Relaxed structures: amorphous Zn70In17Sn13 oxide

A learned potential made each cell by melting and quenching, and DFT then relaxed it at 0 K.

A cell of the glass, with its volume free (In8O56Sn6Zn32), relaxed in r2SCAN+rVV10:
102
Lattice="10.7271 0 0 0 10.7271 0 0 0 10.7271" pbc="T T T"
O 3.019 2.002 0.347
O 0.541 0.387 0.456
O 7.806 2.914 0.554
Zn 5.183 8.59 0.557
O 3.395 9.425 0.629
Sn 9.868 7.02 0.744
Zn 9.328 1.42 0.84
O 4.962 3.93 0.922
Zn 1.485 9.432 0.89
O 10.446 3.064 0.998
Zn 8.066 9.693 0.998
Zn 1.263 1.989 1.288
Zn 4.619 5.936 1.329
O 8.138 5.979 1.319
O 5.143 0.864 1.475
Zn 1.893 5.093 1.65
O 6.509 8.906 1.929
In 6.985 4.184 2.019
O 0.182 5.838 2.094
O 9.308 8.41 2.111
Sn 4.121 2.455 2.184
O 8.83 0.381 2.385
O 2.259 3.339 2.433
Zn 10.028 3.95 2.585
O 3.254 6.104 2.669
O 6.025 5.94 2.887
O 1.357 9.274 2.853
Zn 5.561 10.302 2.938
In 7.585 7.411 3.075
Zn 10.245 9.937 3.061
O 5.403 3.343 3.469
O 8.334 3.469 3.469
In 2.627 7.809 3.676
Zn 8.193 1.536 3.779
O 4.036 9.4 3.809
O 0.714 1.079 3.932
O 3.487 1.536 3.911
Zn 10.658 6.068 4.028
Zn 2.432 10.611 3.991
O 6.581 0.562 4.366
O 0.099 4.158 4.397
In 4.709 5.284 4.392
In 1.791 2.913 4.499
O 8.964 6.786 4.572
Zn 5.256 1.895 4.858
O 6.831 8.275 4.965
O 9.591 9.821 5.03
O 1.109 7.215 5.062
Zn 9.105 3.814 5.292
O 3.851 6.999 5.341
O 2.991 4.407 5.417
Zn 4.983 8.616 5.353
Zn 7.636 10.012 5.455
O 9.128 1.827 5.725
Zn 10.216 8.093 5.672
Sn 0.053 0.566 5.813
O 1.726 10.08 5.931
O 5.809 4.449 6.033
Zn 7.742 6.974 6.208
Zn 2.227 6.104 6.266
O 1.243 2.131 6.46
O 4.564 1.861 6.627
O 8.537 4.998 6.675
Zn 4.099 3.79 6.907
O 4.662 9.682 6.948
Zn 2.849 1.429 7.372
O 9.34 7.798 7.393
O 7.353 10.28 7.397
In 2.744 9.237 7.502
Zn 5.921 0.923 7.603
O 0.858 5.496 7.578
Zn 8.977 1.79 7.734
Sn 6.883 4.427 7.711
O 10.264 0.108 7.821
Zn 0.86 3.588 7.818
O 6.438 7.035 7.786
O 7.223 2.453 8.077
Zn 9.605 5.959 8.117
Zn 6.027 8.905 8.105
O 2.944 7.289 8.165
O 2.732 3.216 8.358
O 5.009 4.644 8.609
Zn 4.714 6.61 8.633
In 8.875 9.461 8.679
O 2.538 0.157 8.856
O 10.303 2.642 8.912
Zn 0.586 0.889 9.327
O 7.938 5.053 9.264
In 1.528 6.361 9.439
O 5.072 1.806 9.456
O 5.569 9.81 9.752
Sn 3.909 3.545 9.927
O 10.329 5.639 10.004
Zn 6.945 1.705 10.079
O 8.342 0.262 10.199
Zn 9.329 3.879 10.233
Zn 7.233 6.558 10.235
O 8.484 8.109 10.247
Sn 4.069 0.299 10.399
O 5.328 6.822 10.526
O 2.748 5.125 10.595
O 0.769 7.941 10.619

A cell of the glass, with its volume free (In8O56Sn6Zn32), relaxed in r2SCAN+rVV10:
102
Lattice="10.7748 0 0 0 10.7748 0 0 0 10.7748" pbc="T T T"
O 0.231 4.488 0.198
Zn 7.295 4.802 0.231
O 8.787 6.632 0.635
O 8.373 10.431 0.728
Sn 4.099 1.776 0.913
Sn 1.623 10.551 0.879
Zn 7.422 1.452 0.971
Zn 2.363 7.664 1.217
Zn 5.151 9.583 1.184
O 3.952 6.543 1.326
O 6.348 8.009 1.359
Zn 3.567 4.671 1.49
O 3.19 9.466 1.732
O 5.493 0.567 1.86
O 2.316 1.465 1.91
Zn 0.338 5.346 1.978
O 6.787 5.304 1.968
O 0.809 7.178 2.139
Zn 9.202 10.125 2.442
O 4.486 3.113 2.462
O 0.413 10.149 2.46
Sn 8.332 6.48 2.6
O 7.669 2.449 2.696
O 2.031 4.702 2.658
Zn 5.193 7.038 2.845
Zn 1.441 2.934 3.013
Zn 6.169 3.832 3.045
O 9.136 8.233 3.087
O 9.523 4.93 3.16
Zn 6.479 1.002 3.566
O 10.578 2.133 3.584
Zn 3.322 9.739 3.607
In 0.371 8.301 3.818
O 7.943 10.589 3.842
O 5.041 8.772 3.897
Zn 3.768 2.064 4.049
Zn 0.855 0.554 4.064
Sn 9.019 3.205 4.236
O 4.824 5.572 4.17
O 7.226 7.003 4.24
Zn 6.912 9.025 4.257
Zn 2.905 5.195 4.358
O 2.745 0.454 4.611
O 2.365 8.257 4.712
O 2.49 3.272 4.821
O 7.155 4.032 4.786
O 5.336 1.497 5.04
O 10.635 10.069 5.191
Sn 6.347 5.745 5.553
O 10.483 7.134 5.563
Zn 4.103 8.478 5.636
Zn 8.817 10.759 5.719
O 8.346 1.946 5.839
Zn 8.745 7.752 5.897
O 10.306 3.824 5.989
O 2.246 5.711 6.142
Zn 6.435 2.637 6.209
O 7.6 9.214 6.189
Zn 1.462 7.499 6.369
Zn 4.005 0.803 6.488
O 5.295 7.23 6.576
In 1.633 3.438 6.665
O 8.065 6.04 6.716
Zn 10.067 5.583 6.812
Zn 0.895 10.562 6.776
O 5.63 4.591 7.111
O 2.173 1.294 7.214
Zn 9.715 2.371 7.238
O 4.416 9.755 7.16
In 3.844 5.889 7.47
O 9.97 0.484 7.66
O 1.579 8.964 7.658
O 5.398 1.891 7.759
In 6.285 8.924 7.827
O 2.945 4.114 8.224
Zn 7.178 5.574 8.404
O 0.175 6.227 8.458
O 0.425 3.022 8.551
O 7.433 10.283 8.932
O 3.481 7.113 9.049
In 3.241 9.306 8.982
Zn 6.528 1.113 9.111
Zn 1.607 1.443 9.07
In 4.771 3.428 9.055
Zn 0.52 8.046 9.085
O 6.907 7.408 9.15
O 8.461 4.576 9.511
Sn 9.349 0.039 9.558
O 9.64 8.841 9.583
Zn 1.689 4.253 9.738
O 5.705 5.098 9.859
O 8.466 1.838 9.956
Zn 9.811 3.192 10.046
Zn 9.888 5.904 10.005
O 5.04 9.215 10.006
O 3.054 0.585 10.222
O 0.324 0.713 10.392
In 5.117 7.063 10.4
O 1.703 8.832 10.473
O 5.783 2.194 10.57
O 3.304 3.454 10.733
In 7.908 8.459 10.717

A cell of the glass, with its volume free (In8O57Sn6Zn33), relaxed in r2SCAN+rVV10:
104
Lattice="10.878 0 0 0 10.878 0 0 0 10.878" pbc="T T T"
O 9.67 2.318 0.015
O 3.74 8.749 0.016
Zn 0.616 6.101 0.307
Zn 1.849 8.835 0.33
Zn 9.998 8.808 0.531
O 7.272 4.516 0.769
O 8.471 7.677 0.762
O 4.306 1.071 0.903
O 2.888 3.975 0.91
O 10.141 4.887 0.876
O 1.059 1.531 1.359
Zn 3.431 5.896 1.433
Zn 10.674 3.174 1.569
Zn 8.614 5.803 1.613
O 1.824 6.847 1.645
In 6.413 7.738 1.617
O 7.221 1.51 1.695
O 0.562 9.385 1.797
In 2.926 2.238 2.084
Zn 6.061 3.946 2.092
O 5.184 5.959 2.197
Sn 5.535 0.6 2.465
O 5.81 9.441 2.605
In 10.767 0.245 2.806
O 4.847 2.68 2.937
O 9.946 2.2 3.06
O 7.821 6.776 3.138
Zn 1.38 7.96 3.091
Zn 8.095 2.247 3.362
O 3.808 0.155 3.464
O 8.997 10.198 3.482
O 1.843 3.185 3.668
Zn 8.976 8.26 3.712
O 7.069 3.866 3.853
Zn 5.212 5.805 4.071
O 6.646 1.079 4.208
Zn 4.465 9.198 4.152
O 10.773 7.813 4.404
Zn 8.137 5.343 4.518
O 9.945 4.795 4.646
O 2.547 8.565 4.607
O 0.846 0.279 4.687
Zn 10.622 3.03 4.714
Zn 2.754 0.604 4.942
In 5.638 2.72 5.036
O 4.881 7.408 4.982
Sn 2.647 3.841 5.337
Zn 0.216 6.111 5.338
Zn 0.899 9.271 5.349
In 7.823 10.621 5.278
O 4.61 4.57 5.423
O 8.186 8.563 5.562
O 9.219 1.665 5.677
O 2.058 5.673 5.792
O 5.748 9.822 5.75
O 3.697 2.158 5.882
Zn 3.189 7.257 6.041
O 7.346 5.872 6.233
Zn 0.132 0.893 6.403
O 1.083 2.916 6.357
In 6.387 7.824 6.382
Zn 9.525 8.125 6.831
O 2.613 10.745 6.812
O 6.641 2.996 6.934
Zn 4.566 10.504 7.036
O 0.031 9.552 7.117
Zn 5.814 4.901 7.155
O 10.426 6.502 7.213
O 7.839 0.174 7.443
Sn 8.49 2.116 7.52
Zn 8.78 5.46 7.48
Zn 2.814 1.629 7.674
O 5.204 6.656 7.727
O 9.498 3.751 8.036
O 2.625 7.796 7.958
Zn 0.512 3.687 8.069
Zn 1.757 9.57 8.149
O 10.364 1.162 8.245
O 8.312 8.559 8.413
O 4.501 1.013 8.505
Zn 0.948 6.872 8.503
O 5.053 9.292 8.517
Zn 9.551 10.187 8.489
Zn 5.748 2.381 8.675
Zn 6.882 9.877 8.721
O 1.962 2.555 9.132
O 4.871 4.062 9.093
O 7.91 5.476 9.227
O 1.195 5.075 9.3
Sn 4.318 7.578 9.302
O 7.534 2.258 9.39
Sn 2.963 4.205 9.835
Zn 7.963 7.314 9.801
O 1.943 10.506 9.835
In 0.522 1.13 10.193
Zn 8.804 4.008 10.213
Zn 6.156 5.199 10.175
O 0.407 7.81 10.192
In 4.271 10.653 10.207
O 3.527 6.061 10.307
O 6.031 7.193 10.466
O 9.607 10.536 10.498
O 6.591 10.575 10.488
Sn 8.075 0.988 10.876

A cell of the glass, with its volume free (In8O56Sn6Zn32), relaxed in r2SCAN+rVV10:
102
Lattice="10.8091 0 0 0 10.8091 0 0 0 10.8091" pbc="T T T"
Zn 4.837 9.07 0.035
O 7.458 1.495 0.101
Sn 4.801 3.572 0.089
Zn 2.121 4.174 0.37
O 7.545 9.446 0.35
Zn 3.142 0.665 0.454
Zn 6.972 6.456 0.515
Sn 9.448 8.768 0.582
O 0.473 7.944 0.67
O 0.394 4.736 0.766
O 3.824 5.252 0.754
O 3.108 2.557 0.904
O 4.882 10.623 1.147
O 8.771 6.85 1.179
Zn 6.82 0.031 1.452
Zn 10.055 3.261 1.518
Zn 2.173 8.308 1.583
Zn 0.017 6.363 1.682
Zn 0.337 0.088 1.85
Zn 7.425 2.676 1.766
O 5.553 2.84 1.755
O 2.159 10.339 1.753
O 6.156 6.612 2.362
Zn 4.305 5.976 2.528
O 9.749 9.599 2.487
O 10.342 1.657 2.628
O 8.552 3.967 2.657
Zn 3.881 2.735 2.807
Zn 3.814 10.384 2.83
O 2.727 7.04 2.94
O 7.427 0.984 2.983
In 8.116 6.084 3.131
O 10.251 6.412 3.533
O 2.163 3.047 3.819
O 4.426 4.455 3.803
Zn 9.077 0.468 3.896
O 4.165 1.12 3.966
Zn 5.909 7.812 3.96
Zn 0.378 2.514 4.087
O 4.508 9.108 4.053
Zn 6.066 1.365 4.285
In 10.112 8.397 4.258
O 7.81 7.915 4.401
Zn 8.341 3.447 4.642
Zn 2.64 4.665 4.642
O 1.237 9.039 4.823
In 2.92 7.832 4.939
O 7.474 5.198 4.978
Zn 2.82 1.757 5.285
O 10.331 3.884 5.303
Zn 0.029 5.723 5.326
O 4.888 6.625 5.326
O 9.513 10.022 5.425
O 8.921 1.777 5.479
O 6.379 2.826 5.545
Sn 5.441 4.613 5.562
O 6.509 0.006 5.745
O 1.913 6.033 5.727
Zn 4.688 10.261 5.696
O 0.923 1.343 5.754
Zn 7.725 9.344 5.802
O 9.88 7.155 6.279
Zn 0.59 10.218 6.253
O 3.607 3.826 6.494
In 7.995 6.357 6.686
O 3.798 8.844 6.707
O 3.69 0.85 6.801
Zn 7.416 1.369 6.759
Sn 10.349 2.441 6.83
Zn 5.022 7.335 7.2
O 6.948 8.139 7.262
O 6.151 5.308 7.354
In 2.308 5.177 7.684
O 0.708 3.677 7.923
O 8.389 2.577 8.024
Zn 10.427 7.758 8.05
O 1.07 9.19 8.052
Zn 3.52 10.098 8.122
O 10.47 0.954 8.202
In 3.448 2.343 8.172
O 3.6 6.673 8.362
O 7.741 0.062 8.547
O 8.73 5.422 8.47
In 7.131 4.083 8.732
O 0.835 6.333 8.817
Sn 7.188 8.957 9.119
O 5.307 9.974 9.122
O 5.383 2.568 9.156
Zn 2.082 7.853 9.155
Zn 0.868 10.677 9.296
O 2.695 0.594 9.381
O 3.083 3.967 9.412
O 9.108 8.321 9.365
In 10.417 4.727 9.457
Zn 6.108 0.845 9.57
Sn 9.056 1.246 9.646
Zn 4.268 6.488 10.14
O 5.986 7.539 10.065
O 9.731 2.969 10.431
O 6.451 4.711 10.562
O 3.185 8.129 10.717
O 10.29 10.703 10.739

A cell of the glass, with its volume free (In8O57Sn6Zn33), relaxed in r2SCAN+rVV10:
104
Lattice="10.7736 0 0 0 10.7736 0 0 0 10.7736" pbc="T T T"
O 8.361 1.397 0.126
O 5.392 1.558 0.229
O 4.296 8.747 0.216
Zn 6.848 0.267 0.418
O 2.214 0.349 0.512
Zn 6.879 3.016 0.538
O 8.673 3.999 0.564
Zn 3.829 6.911 0.7
O 7.45 7.162 1.046
O 0.803 2.621 1.111
O 9.54 8.928 1.192
O 3.365 3.73 1.348
In 3.604 1.666 1.382
In 9.587 2.26 1.491
Sn 1.456 4.569 1.516
Zn 8.657 5.67 1.542
O 5.188 5.867 1.709
In 0.512 7.804 1.718
Zn 5.173 9.371 1.845
O 2.313 6.511 1.877
O 10.545 5.762 2.042
Zn 1.095 0.197 2.164
O 6.988 10.357 2.251
O 6.313 2.943 2.485
O 4.414 0.22 2.577
O 10.027 0.423 2.634
Zn 4.758 4.271 2.708
Zn 6.404 6.971 2.855
O 1.748 9.219 3.015
Sn 8.702 9.567 3.037
Zn 6.056 1.171 3.232
O 9.278 3.033 3.381
O 7.807 5.622 3.431
O 4.793 8.173 3.398
O 2.151 1.396 3.453
O 1.43 4.244 3.532
Zn 3.016 7.443 3.483
Zn 10.302 4.668 3.721
O 10.07 8.139 3.709
Zn 7.498 3.756 3.815
Zn 3.12 10.537 3.941
O 7.387 8.287 4.071
Zn 9.725 1.387 4.396
O 4.157 3.459 4.364
Zn 8.842 6.823 4.654
Sn 2.189 2.911 4.814
Zn 0.791 8.807 4.765
O 8.637 10.616 4.824
O 5.793 0.593 5.005
In 5.753 9.218 5.112
O 2.05 7.291 5.17
O 10.071 5.37 5.47
O 3.66 9.787 5.591
O 10.746 2.398 5.686
O 7.452 3.163 5.677
Zn 5.336 3.62 5.865
Zn 1.128 5.8 6.098
O 2.253 1.506 6.436
Zn 9.348 3.73 6.352
O 2.26 4.257 6.361
O 0.271 9.752 6.382
In 7.086 1.233 6.506
Zn 3.182 8.127 6.498
O 8.491 7.365 6.553
O 5.115 7.715 6.734
In 8.831 9.479 6.682
Zn 3.942 0.511 6.751
Zn 6.806 6.637 6.938
O 6.766 9.874 6.981
O 5.778 5.014 7.138
Sn 0.418 1.024 7.214
O 4.736 2.248 7.162
O 9.145 0.751 7.31
Zn 2.926 3.103 7.688
O 0.619 6.657 7.808
Zn 9.452 6.348 7.949
O 8.878 4.439 8.11
Zn 4.65 6.227 8.201
In 0.623 8.715 8.316
Zn 6.978 3.979 8.361
O 2.791 8.288 8.367
O 7.024 2.014 8.47
In 5.709 9.006 8.601
O 9.397 8.997 8.709
O 4.309 10.573 8.718
O 10.754 2.297 8.789
O 1.338 10.698 8.758
O 6.412 7.054 9.006
Zn 8.869 1.591 9.076
Zn 5.11 1.663 9.073
O 3.141 2.574 9.484
Zn 1.696 6.424 9.468
O 3.592 5.925 9.731
Zn 9.909 4.507 9.854
O 9.371 6.507 9.937
Sn 2.818 9.698 9.923
Zn 1.355 1.924 10.089
O 5.984 4.251 10.067
O 7.045 9.55 10.082
Zn 4.029 4.109 10.268
O 1.005 4.858 10.351
Sn 8.496 8.227 10.373
O 1.335 8.274 10.508
Zn 6.33 6.019 10.723

A cell of the glass, with its volume free (In8O57Sn6Zn33), relaxed in r2SCAN+rVV10:
104
Lattice="10.8534 0 0 0 10.8534 0 0 0 10.8534" pbc="T T T"
Sn 9.622 3.969 0.058
O 3.473 6.182 0.137
O 8.26 8.101 0.158
Zn 4.658 0.107 0.257
Zn 2.175 9.065 0.251
O 8.202 2.625 0.522
Zn 4.763 7.871 0.542
Zn 1.745 5.568 0.797
O 9.68 10.61 0.845
Zn 4.321 4.497 0.958
In 7.662 9.856 1.234
O 3.838 9.667 1.293
O 1.747 1.268 1.457
O 8.809 5.147 1.552
Zn 10.747 7.937 1.606
O 10.752 3.216 1.815
Zn 7.196 3.692 1.766
O 5.962 5.223 1.801
Zn 10.56 1.154 1.879
In 7.627 6.84 1.926
O 6.13 8.36 1.877
O 2.804 4.334 2.127
O 1.347 9.142 2.109
O 0.794 6.271 2.355
Zn 2.518 10.722 2.454
Zn 1.861 2.772 2.674
Zn 10.331 4.857 2.77
O 9.235 8.124 2.766
O 7.766 0.014 3.048
Zn 4.856 8.856 3.304
Zn 2.405 5.738 3.446
O 3.762 7.155 3.406
O 7.419 3.108 3.602
Zn 5.24 5.886 3.587
Zn 2.203 8.405 3.656
O 10.416 0.612 3.77
Zn 9.316 9.868 3.796
O 7.115 6.291 4.015
Zn 8.693 1.69 4.137
O 3.354 10.057 4.077
O 5.154 1.237 4.356
Zn 5.684 3.017 4.449
Zn 10.139 7.439 4.428
O 2.293 2.155 4.527
O 9.76 5.57 4.497
Zn 6.524 10.727 4.522
Zn 8.024 4.649 4.658
O 6.019 8.905 4.908
O 4.808 4.586 5.02
O 1.045 7.915 5.083
O 9.881 2.91 5.218
O 2.034 5.294 5.289
Zn 7.453 7.595 5.392
O 8.998 8.764 5.44
Sn 3.641 0.708 5.527
In 0.473 1.457 5.659
O 7.722 0.784 5.807
Zn 3.077 3.684 5.779
In 0.135 4.554 5.795
Zn 0.633 9.379 6.266
O 7.354 4.086 6.438
Zn 2.354 6.936 6.394
O 1.999 0.151 6.489
Zn 5.694 5.36 6.668
Zn 5.28 8.633 6.672
O 10.405 10.821 6.739
Zn 7.201 2.261 6.831
O 4.097 2.367 6.83
O 1.28 3.176 6.949
O 4.28 7.021 7.014
O 4.462 10.352 7.019
In 8.55 10.121 7.094
O 7.276 6.647 7.177
Zn 8.455 5.107 7.687
O 10.414 5.338 7.679
O 1.569 8.357 7.667
O 6.758 9.282 7.92
O 2.12 5.807 8.33
In 2.742 10.065 8.31
O 4.903 4.706 8.398
O 6.377 1.871 8.506
O 9.55 8.447 8.494
Zn 5.774 10.812 8.576
Sn 1.066 4.051 8.731
Sn 4.452 2.696 8.849
In 0.314 7.057 8.812
O 8.827 0.212 9.022
Sn 3.936 6.531 9
In 7.549 7.693 9.081
O 3.974 0.732 9.422
O 2.598 3.118 9.648
O 8.26 4.938 9.612
O 3.575 8.51 9.635
O 10.724 2.717 9.709
O 1.25 10.628 9.775
O 5.804 6.797 9.907
Sn 10.183 9.895 9.898
Zn 7.688 1.436 10.011
Zn 6.376 4.8 9.964
O 0.338 5.279 10.318
Zn 1.527 1.622 10.4
O 0.42 8.204 10.581
O 5.289 3.302 10.657
O 6.48 10.844 10.684
